Relaxed structures from a DFT study of these cases:
- a 2-atom Ru cluster on α-cristobalite SiO2(101) with 4.9 Si-CH3 per nm²
- a single Ru adatom on α-cristobalite SiO2(101) with 4.9 Si-CH3 per nm²
- a 3-atom Ru cluster on α-cristobalite SiO2(101) with 4.9 Si-CH3 per nm²
- a 4-atom Ru cluster on α-cristobalite SiO2(101) with 4.9 Si-CH3 per nm²
- a 5-atom Ru cluster on α-cristobalite SiO2(101) with 4.9 Si-CH3 per nm²
- a 6-atom Ru cluster on α-cristobalite SiO2(101) with 4.9 Si-CH3 per nm²

They can include metastable forms and reference structures, such as a clean host or a free molecule. Learned potentials proposed many of the starting structures, and made any amorphous part.

A slab (C8H32O56Ru4Si32), relaxed in r2SCAN+rVV10 with the first 40 atoms held:
132
Lattice="12.8567 0 0 -2.0524 12.6918 0 0 0 27.8" pbc="T T F"
H 7.08 2.814 2
H 3.353 5.987 2
H -0.375 9.16 2
H 8.755 12.333 2
H 1.73 0.184 2.474
H 10.859 3.357 2.474
H 7.132 6.53 2.474
H 3.405 9.703 2.474
O 5.86 1.102 3.332
O 2.133 4.275 3.332
O 11.262 7.448 3.332
O 7.535 10.621 3.332
Si 6.589 2.542 3.355
Si 2.862 5.715 3.355
Si -0.866 8.888 3.355
Si 8.264 12.061 3.355
Si 2.254 0.294 3.843
O 9.266 0.518 3.774
Si 11.383 3.467 3.843
O 5.539 3.691 3.774
Si 7.656 6.64 3.843
O 1.812 6.864 3.774
Si 3.929 9.813 3.843
O 10.942 10.037 3.774
O 0 2.816 3.898
O 9.129 5.989 3.898
O 5.402 9.162 3.898
O 1.675 12.335 3.898
Si 5.232 0.017 4.345
O 2.383 1.84 4.29
Si 1.505 3.19 4.345
O 11.512 5.013 4.29
Si 10.634 6.363 4.345
O 7.785 8.186 4.29
Si 6.907 9.536 4.345
O 4.058 11.359 4.29
O 7.806 2.577 4.414
O 4.078 5.75 4.414
O 0.351 8.923 4.414
O 9.48 12.096 4.414
Si 9.102 1.72 4.841
Si 5.375 4.892 4.839
Si 1.648 8.066 4.846
Si 10.778 11.239 4.839
O 10.408 2.673 4.864
O 6.68 5.845 4.865
O 2.955 9.015 4.865
O -0.776 12.193 4.863
O 5.268 0.654 5.833
O 1.572 3.79 5.841
O 10.667 6.981 5.84
O 6.951 10.158 5.841
O 8.887 1.129 6.322
O 5.152 4.295 6.317
O 1.453 7.479 6.345
O 10.568 10.632 6.314
Si 4.724 0.39 7.331
Si 1.026 3.569 7.338
Si 10.123 6.738 7.337
O 5.635 8.472 7.331
Si 6.402 9.898 7.336
O 1.902 11.664 7.325
O 0.21 2.184 7.424
O 9.377 5.311 7.397
O 0.037 4.806 7.668
O 10.992 0.607 7.829
Si 9.528 1.286 7.794
O 3.704 1.564 7.77
O 7.271 3.775 7.81
Si 5.807 4.452 7.781
Si 2.086 7.687 7.813
O 9.108 7.917 7.755
O -0.193 10.131 7.85
Si -1.649 10.823 7.783
O 5.372 11.061 7.765
O 3.531 6.981 7.924
O 9.688 2.842 8.223
O 5.965 6.013 8.19
O 2.222 9.234 8.227
O -1.483 12.386 8.161
Si 5.061 7.348 8.341
O 5.937 0.406 8.403
Si 12.477 0.998 8.362
O 2.223 3.605 8.424
Si 8.751 4.163 8.359
O 11.346 6.782 8.401
O 7.593 9.905 8.434
Si 1.29 10.572 8.361
O 8.551 0.543 8.837
O 4.84 3.727 8.844
Si -0.214 5.909 8.816
O 10.21 10.113 8.832
Si 3.541 2.753 8.87
O 1.077 6.946 8.891
Si 8.943 9.103 8.858
Si 5.2 12.257 8.859
C 12.405 1.46 10.146
C 8.64 4.707 10.118
C 5.111 7.952 10.087
H 4.405 8.819 10.141
C 1.224 11.228 10.075
H 7.816 5.416 10.229
H 0.381 11.92 10.152
H 11.54 2.098 10.338
H 11.664 4.367 10.414
H 6.093 8.306 10.398
H 2.131 11.767 10.351
H 0.438 1.99 10.486
C -0.415 5.134 10.47
H 9.549 5.19 10.48
C 3.372 2.149 10.597
C 8.847 8.451 10.578
C 5.034 11.64 10.582
H 2.561 1.433 10.722
H 8.136 7.634 10.693
H 4.195 10.953 10.729
H 12.294 0.559 10.752
H 8.429 3.851 10.762
H 0.511 4.649 10.788
H 4.802 7.115 10.759
H 1.075 10.427 10.81
H 4.298 1.663 10.911
H 9.835 8.078 10.863
H 5.949 11.119 10.874
Ru 1.395 7.65 11.069
H 3.193 2.992 11.269
H -0.697 5.848 11.251
H 8.58 9.244 11.28
H 4.901 12.479 11.27
Ru 3.381 8.267 11.856
Ru 0.444 8.311 12.983
Ru 2.41 8.936 13.78

A slab (C8H32O56Ru4Si32, net moment 4 μB), relaxed in r2SCAN+rVV10 with the first 40 atoms held:
132
Lattice="12.8567 0 0 -2.0524 12.6918 0 0 0 27.8" pbc="T T F"
H 7.08 2.814 2
H 3.353 5.987 2
H -0.375 9.16 2
H 8.755 12.333 2
H 1.73 0.184 2.474
H 10.859 3.357 2.474
H 7.132 6.53 2.474
H 3.405 9.703 2.474
O 5.86 1.102 3.332
O 2.133 4.275 3.332
O 11.262 7.448 3.332
O 7.535 10.621 3.332
Si 6.589 2.542 3.355
Si 2.862 5.715 3.355
Si -0.866 8.888 3.355
Si 8.264 12.061 3.355
Si 2.254 0.294 3.843
O 9.266 0.518 3.774
Si 11.383 3.467 3.843
O 5.539 3.691 3.774
Si 7.656 6.64 3.843
O 1.812 6.864 3.774
Si 3.929 9.813 3.843
O 10.942 10.037 3.774
O 0 2.816 3.898
O 9.129 5.989 3.898
O 5.402 9.162 3.898
O 1.675 12.335 3.898
Si 5.232 0.017 4.345
O 2.383 1.84 4.29
Si 1.505 3.19 4.345
O 11.512 5.013 4.29
Si 10.634 6.363 4.345
O 7.785 8.186 4.29
Si 6.907 9.536 4.345
O 4.058 11.359 4.29
O 7.806 2.577 4.414
O 4.078 5.75 4.414
O 0.351 8.923 4.414
O 9.48 12.096 4.414
Si 9.103 1.719 4.843
Si 5.375 4.892 4.843
Si 1.648 8.065 4.846
Si 10.776 11.239 4.842
O 10.406 2.674 4.864
O 6.681 5.843 4.865
O 2.953 9.017 4.865
O -0.774 12.191 4.863
O 5.275 0.62 5.844
O 1.544 3.819 5.832
O 10.664 6.972 5.842
O 6.969 10.204 5.819
O 8.892 1.125 6.326
O 5.163 4.304 6.331
O 1.446 7.476 6.34
O 10.565 10.639 6.321
O 5.727 8.45 7.249
Si 4.745 0.371 7.347
O 0.202 2.098 7.291
Si 0.987 3.504 7.309
Si 6.441 9.898 7.309
O 9.422 5.287 7.435
Si 10.161 6.718 7.351
O 1.925 11.644 7.404
O 10.991 0.574 7.845
Si 9.532 1.265 7.801
O 3.746 1.568 7.751
O 7.275 3.779 7.839
Si 5.82 4.473 7.794
O -0.032 4.681 7.75
O 3.605 7.002 7.804
Si 2.128 7.635 7.796
O 9.134 7.88 7.787
O -0.18 10.115 7.827
Si -1.641 10.801 7.79
O 5.38 11.019 7.784
O 9.683 2.815 8.245
O 5.991 6.022 8.216
O -1.482 12.356 8.209
Si 12.486 0.985 8.327
Si 5.105 7.38 8.297
O 2.223 9.174 8.261
O 5.963 0.39 8.412
O 2.179 3.488 8.39
Si 8.764 4.149 8.389
O 11.421 6.785 8.374
O 7.643 9.924 8.392
Si 1.297 10.51 8.379
O 8.567 0.506 8.844
Si -0.173 5.878 8.826
O 10.25 10.063 8.849
Si 3.525 2.728 8.876
O 4.827 3.739 8.857
O 1.193 6.799 8.851
Si 8.955 9.086 8.863
Si 5.216 12.227 8.864
C 5.183 8.095 10.003
C 12.458 1.601 10.067
C 8.655 4.687 10.149
H 5.826 8.972 10.085
C 1.202 11.047 10.139
H 11.588 2.246 10.21
H 0.49 2.178 10.331
H 7.795 5.349 10.284
H 4.166 8.392 10.332
H 0.403 11.779 10.266
H 9.542 5.221 10.492
H 2.13 11.498 10.492
C 3.478 2.002 10.568
H 11.688 4.504 10.58
C -0.404 5.286 10.557
C 8.763 8.456 10.58
C 5.024 11.627 10.594
H 4.337 1.339 10.708
H 2.569 1.408 10.692
H 5.604 7.302 10.664
H 7.968 7.716 10.665
H 4.255 10.861 10.693
H 12.371 0.767 10.767
H 8.506 3.823 10.802
Ru 2.122 5.864 10.845
H 0.983 10.188 10.777
H 9.695 7.987 10.905
Ru 3.961 4.361 11.048
H 5.967 11.208 10.954
H 0.465 4.786 11.086
H -0.743 6.096 11.209
H 8.545 9.272 11.273
H 4.764 12.46 11.251
H 3.427 2.663 11.525
Ru 3.985 6.857 11.892
Ru 3.211 5.145 13.103

A slab (C8H32O56Ru4Si32, net moment 4 μB), relaxed in r2SCAN+rVV10 with the first 40 atoms held:
132
Lattice="12.8567 0 0 -2.0524 12.6918 0 0 0 27.8" pbc="T T F"
H 7.08 2.814 2
H 3.353 5.987 2
H -0.375 9.16 2
H 8.755 12.333 2
H 1.73 0.184 2.474
H 10.859 3.357 2.474
H 7.132 6.53 2.474
H 3.405 9.703 2.474
O 5.86 1.102 3.332
O 2.133 4.275 3.332
O 11.262 7.448 3.332
O 7.535 10.621 3.332
Si 6.589 2.542 3.355
Si 2.862 5.715 3.355
Si -0.866 8.888 3.355
Si 8.264 12.061 3.355
Si 2.254 0.294 3.843
O 9.266 0.518 3.774
Si 11.383 3.467 3.843
O 5.539 3.691 3.774
Si 7.656 6.64 3.843
O 1.812 6.864 3.774
Si 3.929 9.813 3.843
O 10.942 10.037 3.774
O 0 2.816 3.898
O 9.129 5.989 3.898
O 5.402 9.162 3.898
O 1.675 12.335 3.898
Si 5.232 0.017 4.345
O 2.383 1.84 4.29
Si 1.505 3.19 4.345
O 11.512 5.013 4.29
Si 10.634 6.363 4.345
O 7.785 8.186 4.29
Si 6.907 9.536 4.345
O 4.058 11.359 4.29
O 7.806 2.577 4.414
O 4.078 5.75 4.414
O 0.351 8.923 4.414
O 9.48 12.096 4.414
Si 9.103 1.721 4.842
Si 5.376 4.893 4.845
Si 1.647 8.064 4.843
Si 10.776 11.237 4.849
O 10.409 2.672 4.864
O 6.68 5.848 4.864
O 2.954 9.015 4.866
O -0.775 12.19 4.867
O 5.301 0.686 5.818
O 1.555 3.785 5.845
O 10.677 6.988 5.837
O 6.926 10.161 5.833
O 8.892 1.129 6.325
O 5.174 4.308 6.333
O 1.426 7.469 6.327
O 10.571 10.648 6.343
O 1.943 11.665 7.239
Si 4.742 0.405 7.303
Si 1.013 3.57 7.347
Si 10.136 6.722 7.331
Si 6.415 9.926 7.341
O 0.215 2.171 7.439
O 9.351 5.316 7.357
O 5.688 8.491 7.445
O 3.701 1.556 7.745
O 0.03 4.798 7.703
O 9.125 7.915 7.745
Si 9.53 1.302 7.798
Si 5.808 4.466 7.81
O 3.549 6.971 7.82
Si 2.093 7.664 7.784
O -0.151 10.169 7.84
Si -1.618 10.827 7.804
O 5.384 11.089 7.761
O 10.987 0.609 7.851
O 7.27 3.785 7.866
O 9.698 2.858 8.212
O 5.955 6.019 8.246
O 2.263 9.223 8.16
O -1.5 12.378 8.227
Si 1.36 10.572 8.284
O 5.93 0.413 8.404
Si 12.468 1.006 8.393
O 2.224 3.596 8.42
Si 8.766 4.183 8.363
O 11.341 6.732 8.408
Si 5.028 7.347 8.389
O 7.679 10.015 8.351
O 8.543 0.577 8.848
Si -0.177 5.933 8.849
Si 8.933 9.106 8.821
Si 3.537 2.737 8.853
O 4.833 3.713 8.851
O 1.12 6.941 8.873
O 10.283 10.043 8.881
Si 5.204 12.279 8.856
C 1.453 11.2 10.012
C 8.74 4.761 10.115
C 12.387 1.478 10.173
C 4.885 7.877 10.151
H 2.215 11.954 10.206
H 7.863 5.391 10.282
H 3.998 8.502 10.281
H 0.466 11.575 10.329
H 11.533 2.131 10.358
H 9.622 5.345 10.389
H 0.427 1.994 10.516
H 11.742 4.438 10.511
C -0.239 5.093 10.494
H 7.857 7.687 10.452
H 5.747 8.444 10.505
C 8.601 8.486 10.524
H 2.578 1.318 10.633
C 3.349 2.085 10.564
H 0.65 4.462 10.59
H 1.774 10.241 10.569
C 5.039 11.627 10.568
H 4.269 10.86 10.654
H 12.263 0.58 10.784
H 8.668 3.912 10.798
H 4.764 7.005 10.799
H 4.291 1.647 10.901
H 5.988 11.186 10.882
H 9.437 7.988 11.086
Ru 11.115 9.175 11.059
Ru 0.281 7.527 11.226
H 8.18 9.265 11.165
H 3.095 2.892 11.255
H 4.802 12.429 11.27
H -0.361 5.672 11.459
Ru 0.409 9.832 11.729
Ru -1.112 8.066 12.948

A slab (C8H32O56Ru4Si32), relaxed in r2SCAN+rVV10 with the first 40 atoms held:
132
Lattice="12.8567 0 0 -2.0524 12.6918 0 0 0 27.8" pbc="T T F"
H 7.08 2.814 2
H 3.353 5.987 2
H -0.375 9.16 2
H 8.755 12.333 2
H 1.73 0.184 2.474
H 10.859 3.357 2.474
H 7.132 6.53 2.474
H 3.405 9.703 2.474
O 5.86 1.102 3.332
O 2.133 4.275 3.332
O 11.262 7.448 3.332
O 7.535 10.621 3.332
Si 6.589 2.542 3.355
Si 2.862 5.715 3.355
Si -0.866 8.888 3.355
Si 8.264 12.061 3.355
Si 2.254 0.294 3.843
O 9.266 0.518 3.774
Si 11.383 3.467 3.843
O 5.539 3.691 3.774
Si 7.656 6.64 3.843
O 1.812 6.864 3.774
Si 3.929 9.813 3.843
O 10.942 10.037 3.774
O 0 2.816 3.898
O 9.129 5.989 3.898
O 5.402 9.162 3.898
O 1.675 12.335 3.898
Si 5.232 0.017 4.345
O 2.383 1.84 4.29
Si 1.505 3.19 4.345
O 11.512 5.013 4.29
Si 10.634 6.363 4.345
O 7.785 8.186 4.29
Si 6.907 9.536 4.345
O 4.058 11.359 4.29
O 7.806 2.577 4.414
O 4.078 5.75 4.414
O 0.351 8.923 4.414
O 9.48 12.096 4.414
Si 9.104 1.72 4.844
Si 5.375 4.894 4.843
Si 1.647 8.063 4.849
Si 10.776 11.239 4.843
O 10.408 2.675 4.865
O 6.683 5.84 4.866
O 2.951 9.018 4.867
O -0.774 12.191 4.864
O 5.291 0.608 5.844
O 1.553 3.82 5.832
O 10.658 6.978 5.836
O 6.966 10.221 5.81
O 8.896 1.139 6.332
O 5.157 4.318 6.339
O 1.447 7.467 6.344
O 10.567 10.648 6.327
O 5.729 8.469 7.232
Si 1.025 3.561 7.331
Si 6.438 9.919 7.304
Si 4.767 0.398 7.352
O 0.27 2.143 7.382
Si 10.178 6.759 7.357
O 9.461 5.322 7.499
O 1.911 11.697 7.466
O 3.792 1.638 7.693
O 0 4.74 7.739
O 11.02 0.625 7.821
Si 9.549 1.288 7.801
O 7.292 3.818 7.811
Si 5.838 4.51 7.786
O 3.618 7.022 7.809
Si 2.138 7.65 7.793
O 9.144 7.919 7.772
O -0.18 10.134 7.828
Si -1.64 10.82 7.795
O 5.38 11.044 7.784
O 5.997 6.055 8.22
O 2.224 9.198 8.222
O -1.47 12.375 8.209
O 9.684 2.838 8.252
O 11.465 6.872 8.34
Si 5.115 7.428 8.325
O 5.988 0.434 8.41
Si 12.505 1.006 8.36
O 2.251 3.61 8.387
Si 8.768 4.172 8.409
O 7.653 9.96 8.372
Si 1.292 10.522 8.397
O 8.597 0.515 8.844
Si 3.549 2.751 8.845
Si -0.176 5.923 8.831
O 4.86 3.77 8.886
O 1.225 6.81 8.885
Si 8.953 9.114 8.859
O 10.25 10.091 8.861
Si 5.232 12.252 8.868
C 5.197 8.226 9.98
H 6.014 8.949 10.024
C 12.433 1.553 10.117
C 8.586 4.667 10.177
H 4.26 8.755 10.168
C 1.202 10.962 10.185
H 11.623 2.273 10.251
H 7.72 5.326 10.294
H 2.65 1.101 10.381
H 0.305 11.546 10.398
C 3.34 1.943 10.484
H 0.501 2.022 10.457
H 11.51 4.57 10.474
C -0.514 5.276 10.517
H 2.064 11.537 10.526
H 9.453 5.191 10.579
H 7.953 7.723 10.641
C 8.752 8.46 10.566
C 5.029 11.683 10.605
H 4.219 10.966 10.73
H 12.228 0.699 10.768
H 4.298 1.547 10.83
H 8.409 3.784 10.796
Ru 4.449 4.947 10.843
Ru 2.524 6.161 10.754
H 5.313 7.508 10.799
H 1.155 10.045 10.779
H 0.353 4.754 10.94
H 9.684 7.986 10.883
H 5.947 11.213 10.963
H -0.781 6.079 11.208
H 4.826 12.544 11.246
H 2.959 2.622 11.25
H 8.534 9.265 11.272
Ru 2.795 6.676 12.894
Ru 4.714 5.472 12.983

A slab (C8H32O56Ru4Si32, net moment 4 μB), relaxed in r2SCAN+rVV10 with the first 40 atoms held:
132
Lattice="12.8567 0 0 -2.0524 12.6918 0 0 0 27.8" pbc="T T F"
H 7.08 2.814 2
H 3.353 5.987 2
H -0.375 9.16 2
H 8.755 12.333 2
H 1.73 0.184 2.474
H 10.859 3.357 2.474
H 7.132 6.53 2.474
H 3.405 9.703 2.474
O 5.86 1.102 3.332
O 2.133 4.275 3.332
O 11.262 7.448 3.332
O 7.535 10.621 3.332
Si 6.589 2.542 3.355
Si 2.862 5.715 3.355
Si -0.866 8.888 3.355
Si 8.264 12.061 3.355
Si 2.254 0.294 3.843
O 9.266 0.518 3.774
Si 11.383 3.467 3.843
O 5.539 3.691 3.774
Si 7.656 6.64 3.843
O 1.812 6.864 3.774
Si 3.929 9.813 3.843
O 10.942 10.037 3.774
O 0 2.816 3.898
O 9.129 5.989 3.898
O 5.402 9.162 3.898
O 1.675 12.335 3.898
Si 5.232 0.017 4.345
O 2.383 1.84 4.29
Si 1.505 3.19 4.345
O 11.512 5.013 4.29
Si 10.634 6.363 4.345
O 7.785 8.186 4.29
Si 6.907 9.536 4.345
O 4.058 11.359 4.29
O 7.806 2.577 4.414
O 4.078 5.75 4.414
O 0.351 8.923 4.414
O 9.48 12.096 4.414
Si 9.103 1.721 4.84
Si 5.38 4.892 4.846
Si 1.649 8.069 4.835
Si 10.776 11.235 4.841
O 10.408 2.674 4.865
O 6.679 5.853 4.865
O 2.955 9.02 4.865
O -0.778 12.192 4.866
O 5.307 0.682 5.819
O 10.695 7.013 5.812
O 6.97 10.168 5.833
O 1.438 3.75 5.874
O 8.899 1.124 6.322
O 5.217 4.299 6.337
O 1.462 7.478 6.323
O 10.591 10.587 6.312
Si 4.845 0.371 7.334
Si 10.284 6.744 7.338
O 2.1 11.607 7.301
Si 6.569 9.9 7.37
Si 1.088 3.603 7.455
O 9.639 5.281 7.474
O 5.937 8.426 7.481
O 3.723 7.015 7.629
O 11.115 0.604 7.661
O 7.443 3.822 7.724
Si 2.24 7.635 7.722
O -0.033 10.108 7.694
Si -1.506 10.755 7.726
Si 9.64 1.257 7.75
O 3.78 1.475 7.833
O 0.376 2.185 7.773
Si 5.943 4.416 7.779
O 9.196 7.861 7.768
O 5.489 10.994 7.849
O 0.099 4.779 7.96
O -1.378 12.313 8.105
O 9.805 2.794 8.219
O 2.357 9.174 8.219
O 2.469 3.702 8.295
O 6.044 5.954 8.274
O 11.6 6.951 8.27
Si 5.154 7.306 8.345
O 7.862 10.029 8.346
Si 1.429 10.512 8.287
O 6.098 0.41 8.36
Si 12.537 0.875 8.413
Si 8.907 4.139 8.365
O 8.724 0.481 8.832
Si 3.661 2.748 8.844
O 5.057 3.581 8.837
O 1.393 6.84 8.85
Si 9.081 9.076 8.836
O 10.469 9.956 8.853
Si 5.335 12.251 8.869
Si -0.071 6.022 9.033
C 1.302 11.167 10.001
H 0.604 12.008 10.007
H -0.334 3.42 10.097
C 8.765 4.645 10.131
C 4.881 7.82 10.098
H 4.21 8.682 10.129
C 12.222 0.851 10.231
H 7.931 5.337 10.264
Ru 11.292 8.079 10.382
H 2.259 11.527 10.382
H 11.378 1.477 10.521
H 9.677 5.146 10.474
H 8.014 7.667 10.469
C 8.81 8.415 10.534
H 9.919 12.506 10.477
H 2.392 1.665 10.648
C 3.327 2.221 10.574
H 5.802 8.098 10.613
C 5.129 11.687 10.61
H 4.415 7.005 10.658
H 0.902 10.422 10.705
H 4.328 10.957 10.723
H 0.222 1.138 10.84
H 8.586 3.777 10.77
Ru 0.975 7.809 10.941
H 4.13 1.585 10.953
C -0.391 3.991 11.017
H 6.057 11.22 10.951
H 9.622 7.825 11.118
H 3.25 3.096 11.224
H 8.503 9.193 11.234
Ru -0.465 6.001 11.278
H 4.919 12.529 11.273
H 11.517 3.742 11.532
H 0.457 3.725 11.669
Ru -0.592 8.456 12.448

A slab (C8H32O56Ru4Si32), relaxed in PBEsol with the first 40 atoms held:
132
Lattice="12.8567 0 0 -2.0524 12.6918 0 0 0 27.8" pbc="T T F"
H 7.08 2.814 2
H 3.353 5.987 2
H -0.375 9.16 2
H 8.755 12.333 2
H 1.73 0.184 2.474
H 10.859 3.357 2.474
H 7.132 6.53 2.474
H 3.405 9.703 2.474
O 5.86 1.102 3.332
O 2.133 4.275 3.332
O 11.262 7.448 3.332
O 7.535 10.621 3.332
Si 6.589 2.542 3.355
Si 2.862 5.715 3.355
Si -0.866 8.888 3.355
Si 8.264 12.061 3.355
Si 2.254 0.294 3.843
O 9.266 0.518 3.774
Si 11.383 3.467 3.843
O 5.539 3.691 3.774
Si 7.656 6.64 3.843
O 1.812 6.864 3.774
Si 3.929 9.813 3.843
O 10.942 10.037 3.774
O 0 2.816 3.898
O 9.129 5.989 3.898
O 5.402 9.162 3.898
O 1.675 12.335 3.898
Si 5.232 0.017 4.345
O 2.383 1.84 4.29
Si 1.505 3.19 4.345
O 11.512 5.013 4.29
Si 10.634 6.363 4.345
O 7.785 8.186 4.29
Si 6.907 9.536 4.345
O 4.058 11.359 4.29
O 7.806 2.577 4.414
O 4.078 5.75 4.414
O 0.351 8.923 4.414
O 9.48 12.096 4.414
Si 9.107 1.719 4.856
O 10.414 2.676 4.882
Si 5.378 4.893 4.857
O 6.69 5.841 4.883
Si 1.65 8.063 4.861
O 2.957 9.019 4.884
Si 10.779 11.239 4.856
O -0.767 12.193 4.881
O 1.551 3.814 5.845
O 6.969 10.214 5.824
O 5.293 0.602 5.856
O 10.657 6.968 5.85
O 10.566 10.654 6.35
O 8.894 1.142 6.353
O 5.159 4.323 6.365
O 1.444 7.473 6.367
O 5.728 8.457 7.258
Si 6.441 9.909 7.326
Si 4.775 0.401 7.375
O 0.272 2.134 7.417
Si 1.031 3.555 7.355
Si 10.188 6.753 7.383
O 9.471 5.312 7.545
O 1.904 11.703 7.502
O 3.807 1.655 7.714
O 11.025 0.609 7.846
Si 9.553 1.284 7.83
O 7.296 3.807 7.849
Si 5.845 4.517 7.82
O 0.003 4.74 7.77
O 3.621 7.013 7.832
Si 2.143 7.659 7.82
O 9.146 7.914 7.8
Si -1.639 10.822 7.827
O 5.377 11.038 7.806
O -0.178 10.122 7.861
O 9.697 2.832 8.305
O 6.018 6.062 8.266
O 2.238 9.206 8.269
O -1.456 12.375 8.265
O 5.997 0.439 8.441
Si 12.504 1.004 8.41
O 2.257 3.615 8.42
O 11.48 6.883 8.368
Si 5.116 7.431 8.377
O 7.652 9.958 8.41
Si 1.29 10.529 8.446
Si 8.772 4.167 8.467
O 8.608 0.505 8.887
Si 3.552 2.747 8.894
O 4.866 3.782 8.942
Si -0.171 5.916 8.878
O 1.236 6.816 8.931
Si 8.956 9.107 8.9
O 10.254 10.093 8.903
Si 5.237 12.242 8.904
C 5.192 8.239 10.028
H 6.053 8.925 10.087
C 12.421 1.547 10.171
C 8.588 4.645 10.241
H 4.269 8.821 10.181
C 1.197 10.965 10.237
H 11.649 2.323 10.289
H 2.623 1.084 10.421
H 7.732 5.332 10.362
H 0.313 11.588 10.439
C 3.336 1.919 10.524
H 0.518 1.955 10.535
H 11.498 4.583 10.552
C -0.515 5.292 10.573
C 8.758 8.467 10.616
H 2.087 11.51 10.586
C 5.028 11.682 10.647
H 9.479 5.138 10.656
Ru 2.555 6.223 10.729
H 7.942 7.735 10.704
H 12.144 0.695 10.812
H 8.38 3.748 10.845
Ru 4.402 4.953 10.836
H 1.109 10.041 10.832
H 4.192 10.981 10.778
H 4.299 1.502 10.861
H 5.241 7.5 10.852
H 9.694 7.982 10.935
H 0.368 4.782 11.002
H 5.942 11.183 11.003
H 2.982 2.619 11.299
H -0.772 6.121 11.252
H 8.554 9.291 11.318
H 4.851 12.559 11.291
Ru 2.774 6.695 12.856
Ru 4.604 5.434 12.969

A slab (C8H32O56Ru4Si32), relaxed in rev-vdW-DF2 with the first 40 atoms held:
132
Lattice="12.8567 0 0 -2.0524 12.6918 0 0 0 27.8" pbc="T T F"
H 7.08 2.814 2
H 3.353 5.987 2
H -0.375 9.16 2
H 8.755 12.333 2
H 1.73 0.184 2.474
H 10.859 3.357 2.474
H 7.132 6.53 2.474
H 3.405 9.703 2.474
O 5.86 1.102 3.332
O 2.133 4.275 3.332
O 11.262 7.448 3.332
O 7.535 10.621 3.332
Si 6.589 2.542 3.355
Si 2.862 5.715 3.355
Si -0.866 8.888 3.355
Si 8.264 12.061 3.355
Si 2.254 0.294 3.843
O 9.266 0.518 3.774
Si 11.383 3.467 3.843
O 5.539 3.691 3.774
Si 7.656 6.64 3.843
O 1.812 6.864 3.774
Si 3.929 9.813 3.843
O 10.942 10.037 3.774
O 0 2.816 3.898
O 9.129 5.989 3.898
O 5.402 9.162 3.898
O 1.675 12.335 3.898
Si 5.232 0.017 4.345
O 2.383 1.84 4.29
Si 1.505 3.19 4.345
O 11.512 5.013 4.29
Si 10.634 6.363 4.345
O 7.785 8.186 4.29
Si 6.907 9.536 4.345
O 4.058 11.359 4.29
O 7.806 2.577 4.414
O 4.078 5.75 4.414
O 0.351 8.923 4.414
O 9.48 12.096 4.414
Si 9.104 1.716 4.862
O 10.416 2.675 4.892
Si 5.375 4.89 4.864
O 6.692 5.84 4.893
Si 1.648 8.059 4.867
O 2.959 9.018 4.894
Si 10.777 11.236 4.861
O -0.766 12.192 4.891
O 1.556 3.825 5.845
O 10.66 6.981 5.849
O 6.968 10.232 5.821
O 5.298 0.611 5.856
O 8.881 1.122 6.354
O 5.144 4.308 6.368
O 1.438 7.45 6.368
O 10.553 10.633 6.35
O 5.727 8.458 7.239
Si 6.43 9.921 7.321
Si 4.764 0.405 7.371
O 0.27 2.13 7.403
Si 1.02 3.563 7.352
Si 10.172 6.758 7.378
O 9.458 5.31 7.524
O 1.907 11.693 7.496
O 3.775 1.652 7.697
O 11.028 0.58 7.831
Si 9.557 1.266 7.826
O 7.293 3.774 7.837
Si 5.842 4.495 7.823
O -0.024 4.742 7.758
O 3.625 6.979 7.838
Si 2.145 7.632 7.822
O 9.119 7.917 7.791
O -0.172 10.09 7.841
Si -1.633 10.8 7.822
O 5.352 11.041 7.808
O -1.435 12.361 8.245
O 9.717 2.823 8.284
O 6.033 6.047 8.259
O 2.259 9.187 8.256
Si 12.511 0.986 8.393
O 2.238 3.627 8.433
Si 8.774 4.151 8.448
O 11.457 6.888 8.381
Si 5.127 7.419 8.357
O 7.641 9.973 8.414
Si 1.297 10.504 8.433
O 5.98 0.457 8.451
O 8.606 0.503 8.895
Si 3.535 2.742 8.888
Si -0.188 5.916 8.877
O 1.229 6.803 8.941
Si 8.943 9.109 8.901
O 10.255 10.084 8.91
Si 5.221 12.25 8.912
O 4.859 3.768 8.95
C 5.196 8.239 10.012
H 6.035 8.947 10.063
C 12.409 1.517 10.164
C 8.577 4.626 10.229
H 4.263 8.798 10.172
C 1.179 10.919 10.235
H 11.615 2.267 10.289
H 7.712 5.299 10.349
H 2.624 1.036 10.376
H 0.282 11.519 10.441
H 0.49 1.949 10.539
C 3.314 1.884 10.509
H 11.485 4.543 10.522
C -0.539 5.26 10.567
C 8.748 8.45 10.617
H 2.052 11.473 10.606
H 9.454 5.129 10.654
H 7.953 7.697 10.694
C 5.014 11.688 10.661
H 12.156 0.65 10.793
H 8.378 3.722 10.827
Ru 2.572 6.198 10.813
H 5.281 7.512 10.838
H 1.103 9.983 10.811
H 4.195 10.971 10.793
H 4.279 1.483 10.855
Ru 4.449 4.939 10.928
H 9.694 7.987 10.935
H 0.339 4.747 10.996
H 5.938 11.214 11.023
H 2.924 2.551 11.291
H -0.816 6.071 11.257
H 8.519 9.261 11.325
H 4.814 12.563 11.299
Ru 2.8 6.698 12.95
Ru 4.658 5.44 13.071
